Relaxed structures: Nb2Au

The outermost plane of Nb on both faces of a (100) film of Nb2Au was replaced by Zr, Ta or W. The film has 15 atoms in its cell. They relaxed, at the in-plane lattice that an earlier step gave it.

A (100) film of Nb2Au, about 8 Å thick, relaxed in PBEsol:
15
Lattice="3.3502 0 0 0 9.2853 0 0 0 19.7003" pbc="T T F"
Au 0 5.471 6.43
Nb 0 8.488 6.711
Nb 0 2.146 6.752
Au 1.675 3.942 8.085
Nb 1.675 6.899 8.059
Nb 1.675 0.795 8.255
Nb 0 2.526 9.85
Au 0 5.497 9.85
Nb 0 8.509 9.85
Nb 1.675 0.795 11.446
Au 1.675 3.942 11.615
Nb 1.675 6.899 11.641
Nb 0 2.146 12.949
Nb 0 8.488 12.989
Au 0 5.471 13.271

A (100) film of Nb2Au, about 8 Å thick, with Zr for the outermost Nb, relaxed in PBEsol:
15
Lattice="3.3502 0 0 0 9.2853 0 0 0 19.8401" pbc="T T F"
Zr 0 8.422 6.537
Zr 0 2.35 6.585
Au 0 5.462 6.566
Au 1.675 3.906 8.203
Nb 1.675 6.883 8.214
Nb 1.675 0.802 8.272
Nb 0 2.405 9.92
Au 0 5.443 9.92
Nb 0 8.517 9.92
Nb 1.675 0.802 11.568
Au 1.675 3.906 11.637
Nb 1.675 6.883 11.626
Zr 0 2.35 13.255
Au 0 5.462 13.274
Zr 0 8.422 13.303

A (100) film of Nb2Au, about 8 Å thick, with Ta for the outermost Nb, relaxed in PBEsol:
15
Lattice="3.3502 0 0 0 9.2853 0 0 0 19.8401" pbc="T T F"
Au 0 5.486 6.487
Ta 0 2.18 6.833
Ta 0 8.493 6.812
Au 1.675 3.946 8.143
Nb 1.675 6.868 8.146
Nb 1.675 0.79 8.315
Nb 0 2.514 9.92
Au 0 5.473 9.92
Nb 0 8.5 9.92
Nb 1.675 0.79 11.525
Au 1.675 3.946 11.697
Nb 1.675 6.868 11.694
Ta 0 2.18 13.007
Ta 0 8.493 13.028
Au 0 5.486 13.353

A (100) film of Nb2Au, about 8 Å thick, with W for the outermost Nb, relaxed in PBEsol:
15
Lattice="3.3502 0 0 0 9.2853 0 0 0 19.8401" pbc="T T F"
Au 0 5.599 6.424
W 0 1.995 6.908
W 0 8.612 6.918
Au 1.675 3.925 8.044
Nb 1.675 6.883 8.108
Nb 1.675 0.779 8.402
Nb 0 2.587 9.92
Au 0 5.442 9.92
Nb 0 8.401 9.92
Nb 1.675 0.779 11.439
Nb 1.675 6.883 11.732
Au 1.675 3.925 11.796
W 0 1.995 12.932
W 0 8.612 12.922
Au 0 5.599 13.416
